Relaxed point defects in Cu2P7 (C2/m)

Each is one defect in a periodic cell, named by the atoms that it adds and removes. Nearby atoms may have rearranged, and its site needn't be the most stable one. Unless it was free, the lattice is the bulk crystal's, which may come from another functional.

Zr in place of one P atom (Cu24P83Zr, charge -1, atomic moments summing to 1.1 μB), loosely relaxed in r2SCAN:
108
Lattice="-6.3229 10.8644 -0.0012 -6.3229 -10.8644 -0.0012 -4.4103 0 13.9659" pbc="T T T"
P -11.538 -1.926 0.234
P -5.213 -1.725 0.237
P -5.212 -5.518 0.272
P -5.241 1.682 0.258
P -5.231 5.527 0.256
Cu -8.428 -3.629 0.441
Cu -2.096 -0.018 0.433
P -11.605 1.821 0.372
Cu -8.465 3.621 0.48
P -8.389 -7.286 0.592
P -8.455 -0.01 0.606
P -8.444 7.242 0.593
P -11.867 -2.465 2.347
P -5.629 -5.821 2.396
P -5.506 -1.181 2.352
P -5.586 1.094 2.359
P -5.561 6.121 2.353
Zr -6.22 -8.35 2.822
Cu -8.842 -7.21 2.815
P -8.534 -3.591 2.838
P -2.197 0.08 2.814
Cu -8.726 0.021 2.866
P -8.619 3.602 2.876
Cu -8.705 7.242 2.857
P -9.908 -5.274 3.118
P -9.9 -1.897 3.122
P -3.528 -1.692 3.122
P -3.632 1.712 3.128
P -10.008 1.874 3.084
P -9.918 5.363 3.104
Cu -13.733 0.029 4.896
Cu -7.468 3.629 4.943
P -7.541 -7.303 4.961
Cu -7.444 -3.608 4.963
P -7.517 0 4.965
P -7.51 7.243 4.958
P -10.506 1.842 5.216
P -10.52 5.4 5.236
P -10.516 -5.373 5.26
P -10.527 -1.866 5.261
P -4.178 -1.75 5.253
P -4.225 1.757 5.274
P -5.265 -3.61 5.687
P -11.585 0.004 5.701
P -5.287 3.632 5.673
P -8.441 -9.05 5.911
P -8.393 -5.464 5.855
P -8.419 -1.77 5.892
P -8.397 1.783 5.883
Cu -11.736 3.595 5.91
P -8.414 5.468 5.884
P -8.388 9.027 5.876
Cu -11.743 -3.622 5.962
Cu -5.416 -0.013 5.966
P -8.606 -5.471 8.045
Cu -5.287 -3.629 8.003
Cu -11.616 -0.004 8.016
Cu -5.288 3.631 7.992
P -8.648 -9.018 8.094
P -8.627 -1.776 8.068
P -8.609 1.773 8.053
P -8.628 5.465 8.061
P -8.605 9.027 8.059
P -11.751 -3.633 8.28
P -5.442 -0.007 8.284
P -11.764 3.601 8.254
P -6.505 -5.396 8.691
P -6.516 -1.873 8.686
P -12.823 -1.768 8.697
P -12.853 1.747 8.697
P -6.507 1.866 8.687
P -6.52 5.376 8.694
P -9.516 -7.226 8.998
Cu -9.566 -3.631 8.981
P -9.507 0.005 8.998
Cu -3.263 -0.011 8.989
Cu -9.58 3.611 8.977
P -9.506 7.252 8.985
P -7.148 -5.341 10.836
P -7.135 -1.933 10.822
P -13.459 -1.702 10.831
P -13.476 1.694 10.84
P -7.126 1.925 10.828
P -7.141 5.315 10.835
P -8.495 -3.628 11.1
P -14.829 -0.013 11.107
Cu -8.294 -0.002 11.094
P -8.497 3.615 11.116
Cu -8.311 7.239 11.087
Cu -8.335 -7.253 11.154
P -11.488 -6.098 11.597
P -5.163 -2.5 11.585
P -11.487 -1.138 11.596
P -11.504 1.141 11.607
P -5.154 2.514 11.568
P -11.497 6.089 11.6
P -8.658 -7.305 13.439
P -8.588 -0.011 13.356
P -8.589 7.227 13.354
Cu -8.598 -3.635 13.485
Cu -14.94 -0.014 13.49
Cu -8.599 3.601 13.525
P -11.777 -5.537 13.716
P -5.476 -1.932 13.693
P -11.803 -1.707 13.707
P -11.83 1.705 13.713
P -5.434 1.866 13.671
P -11.821 5.522 13.71

Zr in place of one P atom (Cu24P83Zr, charge +1), loosely relaxed in r2SCAN:
108
Lattice="-6.3229 10.8644 -0.0012 -6.3229 -10.8644 -0.0012 -4.4103 0 13.9659" pbc="T T T"
P -11.549 -1.94 0.235
P -5.231 -1.72 0.25
P -5.248 -5.554 0.32
P -5.25 1.687 0.264
P -5.237 5.527 0.254
Cu -8.441 -3.626 0.447
Cu -2.094 0.002 0.438
P -11.62 1.84 0.362
Cu -8.461 3.619 0.477
P -8.425 -7.283 0.594
P -8.469 0.007 0.606
P -8.454 7.228 0.598
P -11.861 -2.49 2.347
P -5.633 -5.99 2.429
P -5.51 -1.165 2.362
P -5.595 1.11 2.369
P -5.554 6.095 2.356
Cu -8.734 -7.229 2.846
P -8.521 -3.609 2.841
P -2.228 0.076 2.815
Zr -6.255 -8.614 2.857
Cu -8.726 0.012 2.87
P -8.62 3.596 2.861
Cu -8.721 7.221 2.859
P -9.891 -5.299 3.118
P -9.891 -1.921 3.113
P -3.535 -1.711 3.121
P -3.637 1.725 3.134
P -9.991 1.887 3.111
P -9.949 5.334 3.127
Cu -13.739 0.05 4.889
Cu -7.47 3.636 4.936
P -7.523 7.239 4.95
P -7.541 -7.275 4.983
Cu -7.443 -3.594 4.964
P -7.527 0.007 4.966
P -10.535 -1.862 5.248
P -10.518 -5.367 5.253
P -4.178 -1.738 5.257
P -4.233 1.772 5.281
P -10.493 1.866 5.253
P -10.53 5.403 5.263
P -5.269 -3.598 5.688
P -11.592 0.025 5.677
P -5.292 3.644 5.679
P -8.451 -9.037 5.917
P -8.406 -5.431 5.872
P -8.431 -1.763 5.896
P -8.38 1.797 5.893
Cu -11.752 3.602 5.92
P -8.421 5.469 5.894
P -8.387 9.034 5.872
Cu -11.752 -3.618 5.953
Cu -5.421 -0.003 5.967
Cu -5.294 -3.622 8.007
Cu -11.637 0.007 8.005
Cu -5.295 3.632 7.998
P -8.647 -9.011 8.096
P -8.617 -5.461 8.057
P -8.639 -1.767 8.073
P -8.618 1.783 8.065
P -8.631 5.468 8.071
P -8.608 9.038 8.058
P -11.76 -3.629 8.274
P -5.453 -0.007 8.285
P -11.769 3.611 8.267
P -6.515 -5.385 8.698
P -6.529 -1.872 8.693
P -12.829 -1.763 8.694
P -12.856 1.758 8.699
P -6.512 1.867 8.689
P -6.522 5.378 8.698
P -9.526 -7.223 8.998
Cu -9.583 -3.62 8.99
P -9.527 0.013 8.993
Cu -3.274 -0.003 8.989
Cu -9.589 3.618 8.987
P -9.512 7.259 8.98
P -7.157 -5.339 10.844
P -7.153 -1.934 10.832
P -13.468 -1.697 10.832
P -13.474 1.698 10.844
P -7.137 1.923 10.829
P -7.146 5.32 10.839
P -8.516 -3.635 11.114
P -14.838 0 11.105
Cu -8.301 -0.002 11.104
P -8.502 3.619 11.123
Cu -8.32 7.245 11.08
Cu -8.337 -7.255 11.162
P -11.5 -6.101 11.619
P -5.179 -2.495 11.595
P -11.499 -1.14 11.609
P -11.502 1.139 11.608
P -5.157 2.501 11.566
P -11.501 6.092 11.598
P -8.594 7.223 13.346
P -8.6 -0.007 13.365
P -8.65 -7.306 13.455
Cu -8.626 -3.652 13.524
Cu -14.954 -0.015 13.497
Cu -8.621 3.606 13.523
P -11.805 -5.538 13.731
P -5.489 -1.939 13.705
P -11.822 -1.702 13.718
P -11.832 1.71 13.71
P -5.463 1.885 13.66
P -11.824 5.521 13.706

Zr in place of one P atom (Cu24P83Zr, atomic moments summing to 0.6 μB), loosely relaxed in r2SCAN:
108
Lattice="-6.3229 10.8644 -0.0012 -6.3229 -10.8644 -0.0012 -4.4103 0 13.9659" pbc="T T T"
P -11.54 -1.932 0.232
P -5.22 -1.723 0.239
P -5.214 -5.522 0.263
P -5.24 1.683 0.253
P -5.231 5.528 0.252
Cu -8.43 -3.628 0.444
Cu -2.102 -0.021 0.429
P -11.607 1.84 0.358
Cu -8.459 3.62 0.469
P -8.391 -7.281 0.596
P -8.46 0.002 0.602
P -8.444 7.24 0.592
P -11.864 -2.475 2.345
P -5.599 -5.885 2.38
P -5.517 -1.173 2.353
P -5.582 1.102 2.355
P -5.561 6.111 2.351
Zr -6.221 -8.389 2.808
Cu -8.807 -7.227 2.831
P -8.529 -3.605 2.839
P -2.223 0.045 2.808
Cu -8.72 0.009 2.866
P -8.61 3.596 2.862
Cu -8.713 7.232 2.855
P -9.906 -5.288 3.12
P -9.895 -1.913 3.116
P -3.547 -1.712 3.127
P -3.623 1.701 3.127
P -9.973 1.883 3.109
P -9.924 5.353 3.121
Cu -13.738 0.039 4.887
Cu -7.466 3.631 4.938
P -7.535 -7.272 4.991
Cu -7.445 -3.6 4.963
P -7.519 0.006 4.964
P -7.516 7.245 4.952
P -10.501 1.855 5.244
P -10.523 -5.368 5.259
P -10.527 -1.867 5.255
P -4.183 -1.748 5.26
P -4.226 1.762 5.271
P -10.522 5.4 5.252
P -5.27 -3.608 5.69
P -11.587 0.007 5.686
P -5.286 3.635 5.672
P -8.445 -9.042 5.908
P -8.407 -5.44 5.868
P -8.422 -1.763 5.892
P -8.389 1.79 5.892
Cu -11.739 3.601 5.928
P -8.412 5.469 5.887
P -8.391 9.032 5.874
Cu -11.749 -3.618 5.96
Cu -5.418 -0.007 5.964
Cu -5.288 -3.627 8.005
Cu -11.624 -0.004 8.007
Cu -5.289 3.631 7.99
P -8.638 -9.02 8.088
P -8.608 -5.467 8.053
P -8.627 -1.776 8.069
P -8.612 1.78 8.063
P -8.624 5.468 8.064
P -8.605 9.032 8.059
P -11.751 -3.63 8.278
P -5.443 -0.004 8.282
P -11.76 3.606 8.268
P -6.506 -5.391 8.694
P -6.516 -1.871 8.685
P -12.825 -1.766 8.696
P -12.846 1.749 8.694
P -6.507 1.868 8.687
P -6.515 5.378 8.694
P -9.517 -7.23 8.991
Cu -9.57 -3.629 8.985
P -9.512 0.005 8.991
Cu -3.266 -0.007 8.988
Cu -9.579 3.619 8.984
P -9.507 7.254 8.982
P -7.147 -5.338 10.837
P -7.135 -1.93 10.821
P -13.463 -1.7 10.832
P -13.471 1.695 10.837
P -7.128 1.924 10.829
P -7.14 5.319 10.835
Cu -8.329 -7.253 11.143
P -8.496 -3.626 11.1
P -14.831 -0.005 11.104
Cu -8.296 -0.001 11.09
P -8.494 3.619 11.12
Cu -8.313 7.242 11.082
P -11.494 -6.109 11.604
P -5.163 -2.497 11.584
P -11.492 -1.141 11.602
P -11.498 1.138 11.602
P -5.15 2.501 11.567
P -11.493 6.091 11.597
P -8.587 7.226 13.349
P -8.645 -7.302 13.428
P -8.593 -0.013 13.351
Cu -8.599 -3.635 13.487
Cu -14.946 -0.012 13.492
Cu -8.602 3.604 13.526
P -11.781 -5.533 13.718
P -5.478 -1.932 13.691
P -11.812 -1.703 13.711
P -11.826 1.709 13.705
P -5.443 1.868 13.671
P -11.82 5.523 13.705

Zr in place of one P atom (Cu24P83Zr, charge -2, atomic moments summing to 0.6 μB), loosely relaxed in r2SCAN:
108
Lattice="-6.3229 10.8644 -0.0012 -6.3229 -10.8644 -0.0012 -4.4103 0 13.9659" pbc="T T T"
P -11.534 -1.926 0.233
P -5.213 -1.722 0.237
P -5.202 -5.515 0.267
P -5.239 1.683 0.256
P -5.229 5.527 0.258
Cu -8.424 -3.628 0.438
Cu -2.105 -0.026 0.42
P -11.615 1.813 0.392
Cu -8.463 3.622 0.486
P -8.373 -7.281 0.585
P -8.452 -0.009 0.611
P -8.444 7.246 0.598
P -11.862 -2.458 2.346
P -5.644 -5.817 2.397
P -5.491 -1.174 2.355
P -5.57 1.098 2.361
P -5.554 6.123 2.357
Zr -6.251 -8.327 2.827
Cu -8.858 -7.196 2.794
P -8.526 -3.578 2.827
P -2.178 0.084 2.793
Cu -8.727 0.035 2.871
P -8.63 3.609 2.881
Cu -8.704 7.244 2.861
P -9.898 -5.26 3.115
P -9.895 -1.89 3.122
P -3.512 -1.681 3.125
P -3.61 1.714 3.123
P -10.024 1.884 3.085
P -9.93 5.373 3.107
P -7.516 -7.33 4.918
Cu -13.719 0.042 4.878
Cu -7.467 3.63 4.944
Cu -7.434 -3.614 4.955
P -7.513 0.004 4.968
P -7.504 7.247 4.956
P -10.52 1.838 5.218
P -10.52 5.395 5.243
P -10.5 -5.386 5.257
P -10.518 -1.874 5.267
P -4.174 -1.75 5.255
P -4.194 1.749 5.273
P -5.257 -3.615 5.693
P -11.582 -0.01 5.701
P -5.276 3.616 5.668
P -8.372 -5.484 5.84
P -8.407 -9.039 5.912
P -8.405 -1.776 5.884
P -8.404 1.785 5.882
Cu -11.732 3.599 5.917
P -8.408 5.476 5.879
P -8.379 9.036 5.876
Cu -11.735 -3.633 5.956
Cu -5.409 -0.008 5.967
Cu -5.297 -3.632 8.01
Cu -11.627 -0.001 8.015
Cu -5.292 3.628 7.988
P -8.692 -9.024 8.117
P -8.629 -5.483 8.05
P -8.634 -1.781 8.062
P -8.613 1.775 8.054
P -8.635 5.462 8.06
P -8.615 9.026 8.067
P -11.755 -3.631 8.273
P -5.437 -0.008 8.287
P -11.783 3.6 8.259
P -6.525 -5.397 8.689
P -6.522 -1.87 8.686
P -12.829 -1.768 8.696
P -12.884 1.744 8.698
P -6.509 1.863 8.685
P -6.525 5.376 8.687
P -9.53 -7.221 9.026
Cu -9.571 -3.632 8.985
P -9.511 0.005 8.991
Cu -3.271 -0.026 9.028
Cu -9.592 3.609 8.979
P -9.511 7.249 8.988
P -7.159 -5.343 10.836
P -7.136 -1.932 10.823
P -13.46 -1.707 10.837
P -13.487 1.692 10.844
P -7.121 1.926 10.828
P -7.145 5.312 10.827
P -8.497 -3.621 11.102
P -14.827 -0.023 11.128
Cu -8.295 0 11.086
P -8.498 3.611 11.117
Cu -8.316 7.233 11.088
Cu -8.339 -7.253 11.169
P -11.489 -6.102 11.583
P -5.165 -2.506 11.585
P -11.486 -1.135 11.596
P -11.512 1.145 11.606
P -5.144 2.516 11.56
P -11.508 6.084 11.6
P -8.593 -0.01 13.346
P -8.658 -7.309 13.448
P -8.586 7.224 13.354
Cu -8.595 -3.63 13.483
Cu -14.938 -0.013 13.502
Cu -8.592 3.601 13.524
P -11.765 -5.532 13.702
P -5.475 -1.932 13.692
P -11.803 -1.706 13.706
P -11.829 1.707 13.715
P -5.431 1.859 13.671
P -11.823 5.523 13.712

Ti in place of one P atom (Cu24P83Ti, charge -1, atomic moments summing to 1.5 μB), loosely relaxed in r2SCAN:
108
Lattice="-6.3229 10.8644 -0.0012 -6.3229 -10.8644 -0.0012 -4.4103 0 13.9659" pbc="T T T"
P -11.544 -1.926 0.239
P -5.224 -1.72 0.237
P -5.215 -5.507 0.275
P -5.247 1.69 0.253
P -5.24 5.53 0.25
Cu -8.433 -3.625 0.442
Cu -2.114 -0.013 0.434
P -11.631 1.854 0.415
Cu -8.471 3.623 0.488
P -8.418 -7.269 0.586
P -8.464 0.004 0.611
P -8.45 7.25 0.594
P -11.868 -2.482 2.35
P -5.617 -5.802 2.396
P -5.523 -1.172 2.35
P -5.579 1.103 2.355
P -5.551 6.104 2.353
Ti -6.136 -8.238 2.776
Cu -8.776 -7.236 2.823
P -8.531 -3.595 2.838
P -2.223 0.034 2.819
Cu -8.766 0.036 2.867
P -8.635 3.588 2.881
Cu -8.699 7.241 2.859
P -9.892 -5.293 3.111
P -9.903 -1.904 3.12
P -3.547 -1.707 3.121
P -3.62 1.699 3.12
P -10.055 1.893 3.102
P -9.913 5.369 3.107
P -7.516 -7.314 4.925
Cu -13.749 0.003 4.905
Cu -7.466 3.624 4.942
Cu -7.439 -3.611 4.963
P -7.519 -0.004 4.956
P -7.503 7.234 4.957
P -10.502 1.844 5.242
P -10.517 5.396 5.238
P -10.498 -5.38 5.252
P -10.526 -1.864 5.26
P -4.177 -1.755 5.26
P -4.219 1.752 5.263
P -5.261 -3.613 5.69
P -11.594 0.002 5.701
P -5.277 3.628 5.66
P -8.375 -5.476 5.845
P -8.431 -9.06 5.888
P -8.417 -1.774 5.889
P -8.392 1.776 5.885
Cu -11.727 3.602 5.929
P -8.411 5.461 5.885
P -8.386 9.012 5.879
Cu -11.73 -3.629 5.958
Cu -5.416 -0.014 5.961
P -8.598 -5.474 8.035
Cu -5.286 -3.631 8.006
Cu -11.61 -0.008 8.016
Cu -5.285 3.629 7.979
P -8.628 -9.022 8.071
P -8.623 -1.78 8.066
P -8.604 1.775 8.055
P -8.623 5.464 8.061
P -8.605 9.028 8.062
P -11.75 -3.635 8.28
P -5.439 -0.005 8.281
P -11.756 3.604 8.262
P -6.502 -5.398 8.698
P -6.511 -1.872 8.684
P -12.823 -1.768 8.701
P -12.841 1.746 8.697
P -6.502 1.866 8.687
P -6.514 5.373 8.692
P -9.509 -7.233 8.979
Cu -9.565 -3.635 8.979
P -9.501 0.003 8.996
Cu -3.261 -0.005 8.99
Cu -9.574 3.614 8.981
P -9.503 7.248 8.986
P -7.156 -5.341 10.839
P -7.134 -1.931 10.82
P -13.467 -1.7 10.836
P -13.48 1.696 10.839
P -7.124 1.923 10.828
P -7.135 5.312 10.835
P -8.497 -3.624 11.097
P -14.836 -0.005 11.115
Cu -8.294 -0.002 11.091
P -8.495 3.615 11.116
Cu -8.309 7.236 11.086
Cu -8.343 -7.256 11.154
P -11.483 -6.11 11.604
P -5.166 -2.504 11.587
P -11.497 -1.133 11.603
P -11.508 1.144 11.609
P -5.153 2.498 11.582
P -11.504 6.085 11.604
P -8.666 -7.303 13.448
P -8.601 -0.007 13.351
P -8.594 7.229 13.351
Cu -8.601 -3.628 13.482
Cu -14.96 0.009 13.516
Cu -8.611 3.611 13.519
P -11.781 -5.532 13.716
P -5.482 -1.925 13.691
P -11.817 -1.698 13.712
P -11.836 1.713 13.714
P -5.455 1.884 13.685
P -11.832 5.525 13.715

Ti in place of one P atom (Cu24P83Ti, charge +1), loosely relaxed in r2SCAN:
108
Lattice="-6.3229 10.8644 -0.0012 -6.3229 -10.8644 -0.0012 -4.4103 0 13.9659" pbc="T T T"
P -11.564 -1.939 0.246
P -5.247 -1.714 0.249
P -5.244 5.529 0.25
P -5.25 -5.539 0.293
P -5.252 1.692 0.258
Cu -8.448 -3.621 0.449
Cu -2.129 -0.011 0.434
P -11.647 1.87 0.421
Cu -8.462 3.622 0.481
P -8.442 -7.269 0.591
P -8.483 0.027 0.609
P -8.462 7.234 0.597
P -5.601 -5.964 2.409
P -11.872 -2.506 2.355
P -5.522 -1.155 2.361
P -5.584 1.122 2.365
P -5.548 6.078 2.357
Ti -6.129 -8.383 2.802
Cu -8.678 -7.251 2.845
P -8.521 -3.614 2.841
P -2.223 0.054 2.815
Cu -8.745 0.017 2.871
P -8.622 3.582 2.863
Cu -8.717 7.23 2.86
P -9.88 -5.314 3.115
P -9.901 -1.929 3.115
P -3.545 -1.704 3.121
P -3.618 1.716 3.126
P -10.038 1.903 3.12
P -9.923 5.342 3.13
Cu -13.733 0.037 4.882
Cu -7.468 3.624 4.934
P -7.514 -7.303 4.953
Cu -7.439 -3.606 4.963
P -7.532 0.006 4.964
P -7.521 7.232 4.951
P -10.507 -5.381 5.25
P -10.531 -1.872 5.254
P -4.178 -1.747 5.259
P -4.223 1.763 5.27
P -10.51 1.854 5.269
P -10.524 5.397 5.263
P -5.267 -3.606 5.691
P -11.593 0.006 5.696
P -5.285 3.632 5.672
P -8.44 -9.052 5.906
P -8.392 -5.456 5.861
P -8.428 -1.773 5.892
P -8.391 1.79 5.892
Cu -11.744 3.608 5.932
P -8.414 5.46 5.893
P -8.385 9.028 5.872
Cu -11.746 -3.631 5.952
Cu -5.422 -0.007 5.96
P -8.613 -5.468 8.048
Cu -5.293 -3.628 8.01
Cu -11.628 0.001 8.012
Cu -5.292 3.63 7.991
P -8.642 -9.015 8.086
P -8.634 -1.772 8.07
P -8.615 1.781 8.068
P -8.626 5.465 8.071
P -8.609 9.034 8.058
P -11.757 -3.63 8.275
P -5.45 -0.007 8.278
P -11.767 3.61 8.275
P -6.516 -5.39 8.704
P -6.524 -1.873 8.69
P -12.832 -1.763 8.701
P -12.854 1.752 8.701
P -6.507 1.866 8.689
P -6.517 5.377 8.697
P -9.523 -7.228 8.993
Cu -9.577 -3.626 8.987
P -9.52 0.008 8.995
Cu -3.274 -0.004 8.989
Cu -9.585 3.616 8.987
P -9.511 7.253 8.98
P -7.166 -5.341 10.847
P -7.15 -1.934 10.828
P -13.482 -1.696 10.839
P -13.481 1.698 10.844
P -7.131 1.921 10.832
P -7.145 5.317 10.837
P -8.517 -3.63 11.113
P -14.852 0.007 11.114
Cu -8.303 -0.002 11.097
P -8.5 3.615 11.123
Cu -8.324 7.241 11.082
Cu -8.344 -7.258 11.168
P -11.5 -6.103 11.619
P -5.178 -2.5 11.594
P -11.513 -1.14 11.616
P -11.508 1.139 11.607
P -5.155 2.493 11.587
P -11.507 6.087 11.602
P -8.601 7.228 13.348
P -8.62 -0.007 13.352
P -8.654 -7.31 13.462
Cu -8.631 -3.642 13.519
Cu -14.975 0.003 13.523
Cu -8.628 3.612 13.519
P -11.814 -5.532 13.726
P -5.502 -1.932 13.7
P -11.84 -1.692 13.727
P -11.834 1.718 13.707
P -5.487 1.887 13.683
P -11.832 5.523 13.711

Ti in place of one P atom (Cu24P83Ti, atomic moments summing to 0.8 μB), loosely relaxed in r2SCAN:
108
Lattice="-6.3229 10.8644 -0.0012 -6.3229 -10.8644 -0.0012 -4.4103 0 13.9659" pbc="T T T"
P -11.549 -1.932 0.242
P -5.229 -1.717 0.241
P -5.237 5.531 0.25
P -5.224 -5.506 0.259
P -5.244 1.692 0.252
Cu -8.436 -3.622 0.445
Cu -2.117 -0.015 0.434
P -11.624 1.866 0.396
Cu -8.465 3.623 0.478
P -8.418 -7.268 0.591
P -8.464 0.012 0.609
P -8.451 7.247 0.592
P -5.592 -5.826 2.38
P -11.868 -2.496 2.352
P -5.528 -1.162 2.353
P -5.576 1.115 2.356
P -5.549 6.09 2.355
Ti -6.115 -8.214 2.738
Cu -8.718 -7.25 2.837
P -8.526 -3.608 2.839
P -2.225 0.028 2.816
Cu -8.753 0.018 2.867
P -8.639 3.573 2.864
Cu -8.709 7.236 2.857
P -9.885 -5.309 3.113
P -9.9 -1.92 3.117
P -3.554 -1.71 3.122
P -3.61 1.701 3.119
P -10.042 1.882 3.125
P -9.912 5.36 3.127
P -7.508 -7.3 4.949
Cu -13.745 0.009 4.898
Cu -7.47 3.619 4.932
Cu -7.44 -3.605 4.962
P -7.522 0.003 4.958
P -7.513 7.233 4.952
P -10.505 -5.38 5.25
P -10.526 -1.868 5.257
P -4.18 -1.751 5.261
P -10.508 1.847 5.266
P -4.215 1.757 5.261
P -10.522 5.398 5.254
P -5.267 -3.609 5.69
P -11.595 -0.002 5.701
P -5.281 3.627 5.66
P -8.429 -9.059 5.891
P -8.386 -5.461 5.851
P -8.42 -1.77 5.89
P -8.392 1.781 5.891
Cu -11.733 3.606 5.934
P -8.41 5.459 5.886
P -8.39 9.017 5.877
Cu -11.739 -3.629 5.954
Cu -5.417 -0.007 5.96
P -8.602 -5.475 8.039
Cu -5.287 -3.63 8.005
Cu -11.613 -0.008 8.016
Cu -5.286 3.627 7.98
P -8.628 -9.024 8.073
P -8.624 -1.781 8.067
P -8.609 1.778 8.064
P -8.621 5.464 8.064
P -8.606 9.03 8.06
P -11.751 -3.633 8.276
P -5.44 -0.004 8.279
P -11.758 3.606 8.268
P -6.505 -5.394 8.697
P -6.512 -1.872 8.684
P -12.825 -1.766 8.7
P -12.841 1.746 8.694
P -6.503 1.866 8.688
P -6.511 5.373 8.691
P -9.513 -7.237 8.98
Cu -9.568 -3.636 8.98
P -9.504 0.001 8.994
Cu -3.266 -0.006 8.991
Cu -9.577 3.618 8.986
P -9.506 7.248 8.982
P -7.154 -5.339 10.839
P -7.134 -1.929 10.82
P -13.47 -1.698 10.836
P -13.477 1.698 10.837
P -7.127 1.921 10.831
P -7.137 5.316 10.833
Cu -8.339 -7.255 11.149
P -8.5 -3.624 11.097
P -14.838 0 11.113
Cu -8.296 -0.003 11.091
P -8.494 3.617 11.119
Cu -8.313 7.238 11.082
P -11.491 -6.113 11.608
P -5.165 -2.501 11.587
P -11.5 -1.137 11.606
P -11.504 1.141 11.604
P -5.152 2.49 11.584
P -11.5 6.087 11.601
P -8.603 -0.007 13.35
P -8.593 7.23 13.348
P -8.652 -7.299 13.442
Cu -8.604 -3.625 13.484
Cu -14.958 0.004 13.518
Cu -8.614 3.613 13.52
P -11.793 -5.528 13.715
P -5.486 -1.925 13.691
P -11.821 -1.696 13.715
P -11.831 1.715 13.707
P -5.463 1.884 13.687
P -11.828 5.526 13.712

Ti in place of one P atom (Cu24P83Ti, charge -2, atomic moments summing to 2 μB), loosely relaxed in r2SCAN:
108
Lattice="-6.3229 10.8644 -0.0012 -6.3229 -10.8644 -0.0012 -4.4103 0 13.9659" pbc="T T T"
P -11.541 -1.923 0.242
P -5.223 -1.718 0.243
P -5.213 -5.503 0.275
P -5.25 1.687 0.264
P -5.234 5.527 0.253
Cu -8.435 -3.621 0.446
Cu -2.093 -0.009 0.448
P -11.577 1.851 0.368
Cu -8.479 3.62 0.503
P -8.39 -7.279 0.593
P -8.472 0.004 0.625
P -8.446 7.245 0.602
P -5.644 -5.836 2.382
P -11.871 -2.471 2.353
P -5.525 -1.17 2.356
P -5.578 1.11 2.369
P -5.556 6.113 2.353
Ti -6.273 -8.282 2.603
Cu -8.796 -7.216 2.832
P -8.535 -3.584 2.84
P -2.21 0.028 2.828
Cu -8.809 0.066 2.879
P -8.705 3.551 2.889
Cu -8.72 7.225 2.861
P -9.899 -5.279 3.115
P -9.909 -1.897 3.13
P -3.554 -1.712 3.128
P -3.61 1.697 3.125
P -10.174 1.883 3.126
P -9.946 5.352 3.109
P -7.456 -7.345 4.904
Cu -13.733 0.017 4.899
Cu -7.483 3.609 4.929
Cu -7.45 -3.625 4.97
P -7.521 0 4.959
P -7.516 7.231 4.958
P -10.534 5.393 5.246
P -10.509 -5.379 5.254
P -10.529 -1.857 5.275
P -4.18 -1.756 5.266
P -10.515 1.849 5.264
P -4.198 1.756 5.274
P -5.27 -3.612 5.696
P -11.593 0.001 5.722
P -5.285 3.621 5.657
P -8.383 -5.51 5.833
P -8.4 -9.045 5.885
P -8.412 -1.775 5.886
P -8.404 1.766 5.9
P -8.421 5.454 5.873
P -8.387 9.018 5.879
Cu -11.742 -3.626 5.951
Cu -5.412 -0.007 5.963
Cu -11.714 3.615 5.976
P -8.603 -5.466 8.031
Cu -5.288 -3.625 8.011
Cu -11.604 -0.002 8.029
Cu -5.286 3.628 7.981
P -8.637 -9.016 8.073
P -8.625 -1.777 8.066
P -8.599 1.772 8.067
P -8.623 5.468 8.054
P -8.608 9.026 8.062
P -11.755 -3.63 8.273
P -5.435 -0.004 8.283
P -11.752 3.614 8.292
P -6.508 -5.392 8.697
P -6.514 -1.866 8.69
P -12.823 -1.763 8.698
P -12.846 1.754 8.704
P -6.502 1.865 8.697
P -6.516 5.376 8.688
P -9.507 -7.221 8.983
Cu -9.57 -3.63 8.979
P -9.496 0.005 9.009
Cu -3.258 -0.006 8.991
Cu -9.566 3.615 8.986
P -9.505 7.249 8.988
P -7.16 -5.328 10.834
P -7.136 -1.925 10.827
P -13.465 -1.702 10.833
P -13.489 1.699 10.841
P -7.109 1.926 10.839
P -7.135 5.314 10.83
Cu -8.343 -7.238 11.135
P -8.502 -3.614 11.104
P -14.836 -0.013 11.112
Cu -8.292 0.003 11.107
P -8.488 3.613 11.117
Cu -8.311 7.235 11.087
P -11.487 -6.108 11.601
P -5.17 -2.499 11.594
P -11.498 -1.132 11.608
P -11.518 1.146 11.617
P -5.137 2.52 11.569
P -11.513 6.087 11.61
P -8.651 -7.28 13.415
P -8.589 -0.004 13.367
P -8.594 7.23 13.353
Cu -8.597 -3.623 13.491
Cu -14.944 -0.007 13.496
Cu -8.598 3.601 13.523
P -11.732 -8.99 13.704
P -11.778 -5.526 13.718
P -5.481 -1.928 13.699
P -11.817 -1.691 13.718
P -11.843 1.713 13.723
P -11.83 5.519 13.721
